Relaxed structures from a DFT study of the reaction H* + Cl* → HCl(g) (recombinative desorption) at neighbouring atoms of two dimers in one row (Si-H and Ge-Cl) on otherwise clean Si(001)-2×1

They can include metastable forms and reference structures, such as a clean host or a free molecule. Learned potentials proposed many of the starting structures, and made any amorphous part.

A slab (ClGeH33Si111), relaxed in r2SCAN+rVV10 with the first 64 atoms held:
146
Lattice="15.3748 0 0 0 15.3748 0 0 0 22.5" pbc="T T F"
H 1.922 0.789 6
H 5.766 0.789 6
H 9.609 0.789 6
H 13.453 0.789 6
H 1.922 3.055 6
H 5.766 3.055 6
H 9.609 3.055 6
H 13.453 3.055 6
H 1.922 4.633 6
H 5.766 4.633 6
H 9.609 4.633 6
H 13.453 4.633 6
H 1.922 6.899 6
H 5.766 6.899 6
H 9.609 6.899 6
H 13.453 6.899 6
H 1.922 8.476 6
H 5.766 8.476 6
H 9.609 8.476 6
H 13.453 8.476 6
H 1.922 10.742 6
H 5.766 10.742 6
H 9.609 10.742 6
H 13.453 10.742 6
H 1.922 12.32 6
H 5.766 12.32 6
H 9.609 12.32 6
H 13.453 12.32 6
H 1.922 14.586 6
H 5.766 14.586 6
H 9.609 14.586 6
H 13.453 14.586 6
Si 1.922 1.922 6.968
Si 5.766 1.922 6.968
Si 9.609 1.922 6.968
Si 13.453 1.922 6.968
Si 1.922 5.766 6.968
Si 5.766 5.766 6.968
Si 9.609 5.766 6.968
Si 13.453 5.766 6.968
Si 1.922 9.609 6.968
Si 5.766 9.609 6.968
Si 9.609 9.609 6.968
Si 13.453 9.609 6.968
Si 1.922 13.453 6.968
Si 5.766 13.453 6.968
Si 9.609 13.453 6.968
Si 13.453 13.453 6.968
Si 0 1.922 8.327
Si 3.844 1.922 8.327
Si 7.687 1.922 8.327
Si 11.531 1.922 8.327
Si 0 5.766 8.327
Si 3.844 5.766 8.327
Si 7.687 5.766 8.327
Si 11.531 5.766 8.327
Si 0 9.609 8.327
Si 3.844 9.609 8.327
Si 7.687 9.609 8.327
Si 11.531 9.609 8.327
Si 0 13.453 8.327
Si 3.844 13.453 8.327
Si 7.687 13.453 8.327
Si 11.531 13.453 8.327
Si 3.902 0.003 9.678
Si 7.672 0.002 9.688
Si 11.585 0 9.69
Si 15.351 0.001 9.69
Si 3.863 3.843 9.684
Si 7.624 3.846 9.682
Si 11.546 3.843 9.682
Si 15.321 3.841 9.672
Si 3.898 7.686 9.676
Si 7.657 7.689 9.68
Si 11.578 7.69 9.687
Si 15.354 7.69 9.684
Si 3.867 11.533 9.684
Si 7.652 11.52 9.701
Si 11.562 11.526 9.688
Si 15.323 11.534 9.676
Si 1.95 -0.001 10.94
Si 1.894 3.842 10.937
Si 9.58 3.829 10.943
Si 1.947 7.69 10.939
Si 9.617 7.688 10.946
Si 1.898 11.536 10.94
Si 9.618 11.498 10.979
Si 9.633 15.357 10.961
Si 5.786 0.011 11.131
Si 5.737 3.846 11.142
Si 13.436 3.831 11.118
Si 5.777 7.686 11.133
Si 13.471 7.704 11.136
Si 5.746 11.537 11.136
Si 13.447 11.551 11.132
Si 13.472 15.369 11.151
Si 9.548 5.763 12.248
Si 1.919 1.922 12.266
Si 9.597 1.915 12.289
Si 1.921 5.765 12.261
Si 1.923 9.612 12.264
Si 9.602 9.561 12.335
Si 9.652 13.432 12.276
Si 1.921 13.455 12.273
Si 13.455 1.929 12.548
Si 5.757 5.767 12.547
Si 13.498 5.758 12.499
Si 5.739 9.613 12.531
Si 13.476 9.631 12.537
Si 5.752 13.467 12.532
Si 5.763 1.926 12.554
Si 13.431 13.455 12.57
Si 11.464 5.779 13.711
Si 7.792 13.449 13.743
Si 3.733 1.817 13.803
Si 11.43 1.837 13.812
Si 0.106 2.03 13.803
Si 7.781 2.055 13.826
Si 0.115 5.654 13.802
Si 7.783 5.7 13.794
Si 3.731 5.874 13.798
Si 3.729 9.508 13.8
Si 7.749 9.616 13.78
Si 0.115 9.733 13.801
Si 11.493 9.806 13.843
Si 0.099 13.347 13.8
Si 11.403 13.446 13.825
Si 3.738 13.569 13.807
Si 8.712 0.052 14.543
Si 2.843 3.846 14.532
Si 10.465 3.835 14.537
Si 0.983 7.695 14.529
Si 2.858 11.541 14.543
Si 0.987 15.373 14.536
Si 10.669 7.779 14.554
Si 8.321 7.675 14.953
Ge 8.537 11.538 15.005
Si 10.926 15.355 15.186
Si 3.212 0.006 15.265
Si 0.621 3.842 15.268
Si 8.257 3.886 15.265
Si 3.205 7.69 15.253
Si 0.632 11.541 15.266
Si 10.998 11.607 15.284
H 8.014 7.664 16.411
Cl 7.488 11.555 16.938

A slab (GeH32Si111), relaxed in r2SCAN+rVV10 with the first 64 atoms held:
144
Lattice="15.3748 0 0 0 15.3748 0 0 0 22.5" pbc="T T F"
H 1.922 0.789 6
H 5.766 0.789 6
H 9.609 0.789 6
H 13.453 0.789 6
H 1.922 3.055 6
H 5.766 3.055 6
H 9.609 3.055 6
H 13.453 3.055 6
H 1.922 4.633 6
H 5.766 4.633 6
H 9.609 4.633 6
H 13.453 4.633 6
H 1.922 6.899 6
H 5.766 6.899 6
H 9.609 6.899 6
H 13.453 6.899 6
H 1.922 8.476 6
H 5.766 8.476 6
H 9.609 8.476 6
H 13.453 8.476 6
H 1.922 10.742 6
H 5.766 10.742 6
H 9.609 10.742 6
H 13.453 10.742 6
H 1.922 12.32 6
H 5.766 12.32 6
H 9.609 12.32 6
H 13.453 12.32 6
H 1.922 14.586 6
H 5.766 14.586 6
H 9.609 14.586 6
H 13.453 14.586 6
Si 1.922 1.922 6.968
Si 5.766 1.922 6.968
Si 9.609 1.922 6.968
Si 13.453 1.922 6.968
Si 1.922 5.766 6.968
Si 5.766 5.766 6.968
Si 9.609 5.766 6.968
Si 13.453 5.766 6.968
Si 1.922 9.609 6.968
Si 5.766 9.609 6.968
Si 9.609 9.609 6.968
Si 13.453 9.609 6.968
Si 1.922 13.453 6.968
Si 5.766 13.453 6.968
Si 9.609 13.453 6.968
Si 13.453 13.453 6.968
Si 0 1.922 8.327
Si 3.844 1.922 8.327
Si 7.687 1.922 8.327
Si 11.531 1.922 8.327
Si 0 5.766 8.327
Si 3.844 5.766 8.327
Si 7.687 5.766 8.327
Si 11.531 5.766 8.327
Si 0 9.609 8.327
Si 3.844 9.609 8.327
Si 7.687 9.609 8.327
Si 11.531 9.609 8.327
Si 0 13.453 8.327
Si 3.844 13.453 8.327
Si 7.687 13.453 8.327
Si 11.531 13.453 8.327
Si 3.902 0.003 9.676
Si 7.672 0.002 9.683
Si 11.59 0 9.684
Si 15.356 0.001 9.685
Si 3.863 3.843 9.685
Si 7.627 3.843 9.681
Si 11.551 3.84 9.679
Si 15.317 3.841 9.677
Si 3.904 7.685 9.679
Si 7.67 7.688 9.688
Si 11.574 7.689 9.692
Si 15.354 7.687 9.685
Si 3.865 11.531 9.686
Si 7.642 11.53 9.691
Si 11.55 11.531 9.686
Si 15.314 11.533 9.68
Si 1.951 0.001 10.939
Si 1.893 3.843 10.939
Si 9.586 3.84 10.935
Si 1.949 7.686 10.938
Si 1.894 11.533 10.939
Si 9.636 15.372 10.947
Si 9.621 7.7 10.972
Si 9.596 11.526 10.965
Si 5.787 0.01 11.127
Si 13.479 0 11.141
Si 5.739 3.843 11.141
Si 13.432 3.834 11.128
Si 5.787 7.679 11.137
Si 13.472 7.687 11.137
Si 5.746 11.531 11.14
Si 13.431 11.539 11.138
Si 1.922 1.922 12.267
Si 9.608 1.924 12.272
Si 1.923 5.765 12.266
Si 9.576 5.757 12.259
Si 1.921 9.609 12.263
Si 9.609 9.618 12.318
Si 1.921 13.454 12.266
Si 9.64 13.452 12.272
Si 5.766 1.921 12.55
Si 13.453 1.923 12.549
Si 13.473 5.752 12.528
Si 5.743 9.603 12.54
Si 13.472 9.612 12.538
Si 5.746 13.468 12.529
Si 5.767 5.759 12.555
Si 13.45 13.459 12.554
Si 11.437 5.77 13.75
Si 3.738 1.816 13.803
Si 11.429 1.808 13.811
Si 0.106 2.027 13.802
Si 7.79 2.041 13.812
Si 7.799 5.643 13.794
Si 0.11 5.651 13.803
Si 3.737 5.872 13.801
Si 3.728 9.499 13.802
Si 7.757 9.608 13.794
Si 11.458 9.616 13.795
Si 0.112 9.718 13.8
Si 0.105 13.348 13.799
Si 7.778 13.457 13.753
Si 3.734 13.567 13.803
Si 11.423 13.551 13.8
Si 0.991 0 14.537
Si 8.724 0.048 14.532
Si 2.851 3.844 14.536
Si 10.489 3.8 14.544
Si 0.987 7.685 14.533
Si 2.856 11.534 14.534
Si 8.447 7.642 14.801
Si 10.758 7.679 14.905
Si 10.835 11.572 14.89
Ge 8.436 11.545 15.031
Si 3.215 0.004 15.264
Si 0.627 3.839 15.264
Si 8.274 3.843 15.278
Si 3.209 7.684 15.26
Si 0.632 11.534 15.256
Si 10.938 15.371 15.262

A slab (ClGeH35Si111), relaxed in r2SCAN+rVV10 with the first 64 atoms held:
148
Lattice="15.3748 0 0 0 15.3748 0 0 0 22.5" pbc="T T F"
H 1.922 0.789 6
H 5.766 0.789 6
H 9.609 0.789 6
H 13.453 0.789 6
H 1.922 3.055 6
H 5.766 3.055 6
H 9.609 3.055 6
H 13.453 3.055 6
H 1.922 4.633 6
H 5.766 4.633 6
H 9.609 4.633 6
H 13.453 4.633 6
H 1.922 6.899 6
H 5.766 6.899 6
H 9.609 6.899 6
H 13.453 6.899 6
H 1.922 8.476 6
H 5.766 8.476 6
H 9.609 8.476 6
H 13.453 8.476 6
H 1.922 10.742 6
H 5.766 10.742 6
H 9.609 10.742 6
H 13.453 10.742 6
H 1.922 12.32 6
H 5.766 12.32 6
H 9.609 12.32 6
H 13.453 12.32 6
H 1.922 14.586 6
H 5.766 14.586 6
H 9.609 14.586 6
H 13.453 14.586 6
Si 1.922 1.922 6.968
Si 5.766 1.922 6.968
Si 9.609 1.922 6.968
Si 13.453 1.922 6.968
Si 1.922 5.766 6.968
Si 5.766 5.766 6.968
Si 9.609 5.766 6.968
Si 13.453 5.766 6.968
Si 1.922 9.609 6.968
Si 5.766 9.609 6.968
Si 9.609 9.609 6.968
Si 13.453 9.609 6.968
Si 1.922 13.453 6.968
Si 5.766 13.453 6.968
Si 9.609 13.453 6.968
Si 13.453 13.453 6.968
Si 0 1.922 8.327
Si 3.844 1.922 8.327
Si 7.687 1.922 8.327
Si 11.531 1.922 8.327
Si 0 5.766 8.327
Si 3.844 5.766 8.327
Si 7.687 5.766 8.327
Si 11.531 5.766 8.327
Si 0 9.609 8.327
Si 3.844 9.609 8.327
Si 7.687 9.609 8.327
Si 11.531 9.609 8.327
Si 0 13.453 8.327
Si 3.844 13.453 8.327
Si 7.687 13.453 8.327
Si 11.531 13.453 8.327
Si 3.901 0.004 9.678
Si 7.674 0.001 9.688
Si 11.589 0 9.687
Si 15.355 0 9.686
Si 3.865 3.843 9.688
Si 7.63 3.844 9.688
Si 11.544 3.842 9.687
Si 15.314 3.842 9.678
Si 3.901 7.685 9.677
Si 7.663 7.688 9.682
Si 11.584 7.689 9.684
Si 15.356 7.687 9.683
Si 3.863 11.531 9.685
Si 7.637 11.529 9.685
Si 11.556 11.53 9.682
Si 15.316 11.532 9.679
Si 1.95 0 10.941
Si 1.892 3.843 10.939
Si 1.95 7.687 10.939
Si 9.626 7.697 10.945
Si 1.894 11.532 10.941
Si 9.595 11.52 10.946
Si 9.582 3.846 10.958
Si 9.637 15.37 10.959
Si 5.787 0.014 11.13
Si 5.742 3.847 11.149
Si 13.428 3.835 11.132
Si 5.782 7.678 11.132
Si 13.475 7.688 11.134
Si 5.746 11.53 11.137
Si 13.434 11.536 11.136
Si 13.478 15.372 11.144
Si 1.918 1.922 12.266
Si 9.609 1.921 12.294
Si 1.92 5.764 12.265
Si 9.576 5.778 12.264
Si 1.921 9.609 12.266
Si 9.614 9.609 12.275
Si 9.646 13.438 12.266
Si 1.921 13.453 12.269
Si 13.466 5.758 12.529
Si 5.75 9.601 12.532
Si 13.46 9.609 12.537
Si 5.742 13.467 12.524
Si 5.765 1.924 12.558
Si 13.453 1.921 12.553
Si 5.773 5.767 12.561
Si 13.448 13.454 12.554
Si 7.781 13.47 13.735
Si 3.731 1.817 13.803
Si 11.434 1.807 13.827
Si 0.105 2.025 13.805
Si 7.786 2.048 13.835
Si 0.106 5.654 13.801
Si 7.812 5.713 13.806
Si 11.427 5.798 13.752
Si 3.736 5.875 13.798
Si 3.734 9.499 13.8
Si 7.784 9.566 13.752
Si 11.428 9.604 13.775
Si 0.106 9.717 13.798
Si 0.104 13.345 13.801
Si 11.418 13.51 13.805
Si 3.734 13.564 13.806
Si 2.849 3.848 14.536
Si 10.502 3.812 14.547
Si 0.987 7.686 14.532
Si 2.861 11.53 14.541
Si 0.988 15.371 14.54
Si 8.733 0.056 14.552
Si 8.379 7.665 14.999
Si 10.784 7.691 15.002
Ge 8.454 11.525 14.967
Si 10.904 11.545 14.998
Si 3.212 0.004 15.262
Si 0.625 3.842 15.261
Si 8.291 3.879 15.252
Si 3.209 7.686 15.258
Si 0.634 11.53 15.255
Si 10.948 15.349 15.255
H 7.854 7.694 16.394
H 11.344 7.663 16.384
H 11.375 11.524 16.412
Cl 7.593 11.55 16.978

A slab (ClGeH33Si111), relaxed in r2SCAN+rVV10 with the first 64 atoms held:
146
Lattice="15.3748 0 0 0 15.3748 0 0 0 22.5" pbc="T T F"
H 1.922 0.789 6
H 5.766 0.789 6
H 9.609 0.789 6
H 13.453 0.789 6
H 1.922 3.055 6
H 5.766 3.055 6
H 9.609 3.055 6
H 13.453 3.055 6
H 1.922 4.633 6
H 5.766 4.633 6
H 9.609 4.633 6
H 13.453 4.633 6
H 1.922 6.899 6
H 5.766 6.899 6
H 9.609 6.899 6
H 13.453 6.899 6
H 1.922 8.476 6
H 5.766 8.476 6
H 9.609 8.476 6
H 13.453 8.476 6
H 1.922 10.742 6
H 5.766 10.742 6
H 9.609 10.742 6
H 13.453 10.742 6
H 1.922 12.32 6
H 5.766 12.32 6
H 9.609 12.32 6
H 13.453 12.32 6
H 1.922 14.586 6
H 5.766 14.586 6
H 9.609 14.586 6
H 13.453 14.586 6
Si 1.922 1.922 6.968
Si 5.766 1.922 6.968
Si 9.609 1.922 6.968
Si 13.453 1.922 6.968
Si 1.922 5.766 6.968
Si 5.766 5.766 6.968
Si 9.609 5.766 6.968
Si 13.453 5.766 6.968
Si 1.922 9.609 6.968
Si 5.766 9.609 6.968
Si 9.609 9.609 6.968
Si 13.453 9.609 6.968
Si 1.922 13.453 6.968
Si 5.766 13.453 6.968
Si 9.609 13.453 6.968
Si 13.453 13.453 6.968
Si 0 1.922 8.327
Si 3.844 1.922 8.327
Si 7.687 1.922 8.327
Si 11.531 1.922 8.327
Si 0 5.766 8.327
Si 3.844 5.766 8.327
Si 7.687 5.766 8.327
Si 11.531 5.766 8.327
Si 0 9.609 8.327
Si 3.844 9.609 8.327
Si 7.687 9.609 8.327
Si 11.531 9.609 8.327
Si 0 13.453 8.327
Si 3.844 13.453 8.327
Si 7.687 13.453 8.327
Si 11.531 13.453 8.327
Si 3.899 0.004 9.675
Si 7.671 0.001 9.686
Si 11.586 -0.001 9.687
Si 15.354 0.001 9.686
Si 3.863 3.843 9.686
Si 7.627 3.845 9.686
Si 11.544 3.842 9.687
Si 15.316 3.842 9.678
Si 3.902 7.685 9.676
Si 7.667 7.688 9.686
Si 11.583 7.689 9.686
Si 15.358 7.687 9.683
Si 3.864 11.531 9.684
Si 7.64 11.528 9.689
Si 11.555 11.529 9.684
Si 15.317 11.532 9.679
Si 1.949 0.002 10.94
Si 1.892 3.843 10.939
Si 1.952 7.686 10.94
Si 1.895 11.532 10.94
Si 9.579 3.844 10.954
Si 9.63 7.691 10.954
Si 9.599 11.515 10.957
Si 9.633 15.367 10.957
Si 5.783 0.015 11.126
Si 13.477 0.001 11.143
Si 5.739 3.848 11.146
Si 13.43 3.835 11.13
Si 5.781 7.678 11.131
Si 13.478 7.687 11.133
Si 5.744 11.531 11.136
Si 13.435 11.538 11.136
Si 1.922 1.923 12.267
Si 9.604 1.918 12.285
Si 1.924 5.764 12.267
Si 9.573 5.77 12.271
Si 1.926 9.609 12.266
Si 9.61 9.602 12.295
Si 9.639 13.436 12.271
Si 1.92 13.455 12.266
Si 13.474 5.757 12.528
Si 5.745 9.602 12.531
Si 13.475 9.61 12.533
Si 5.737 13.47 12.52
Si 5.763 1.924 12.553
Si 13.453 1.924 12.553
Si 5.771 5.766 12.557
Si 13.454 13.457 12.552
Si 7.771 13.473 13.735
Si 3.735 1.818 13.805
Si 11.428 1.818 13.815
Si 0.107 2.03 13.804
Si 7.782 2.051 13.826
Si 0.112 5.653 13.804
Si 7.803 5.707 13.805
Si 11.441 5.793 13.755
Si 3.739 5.874 13.801
Si 3.735 9.501 13.804
Si 7.771 9.562 13.759
Si 11.456 9.61 13.782
Si 0.114 9.72 13.8
Si 0.107 13.347 13.8
Si 11.427 13.528 13.801
Si 3.731 13.57 13.804
Si 0.992 0.001 14.538
Si 8.722 0.059 14.546
Si 2.851 3.848 14.539
Si 10.494 3.82 14.545
Si 0.99 7.687 14.534
Si 2.858 11.535 14.536
Si 10.763 7.69 14.94
Si 10.889 11.556 14.948
Si 8.365 7.658 14.997
Ge 8.445 11.526 14.96
Si 10.937 15.364 15.245
Si 3.215 0.006 15.268
Si 0.628 3.842 15.267
Si 8.278 3.876 15.254
Si 3.212 7.686 15.261
Si 0.634 11.534 15.26
H 7.855 7.682 16.396
Cl 7.596 11.548 16.976
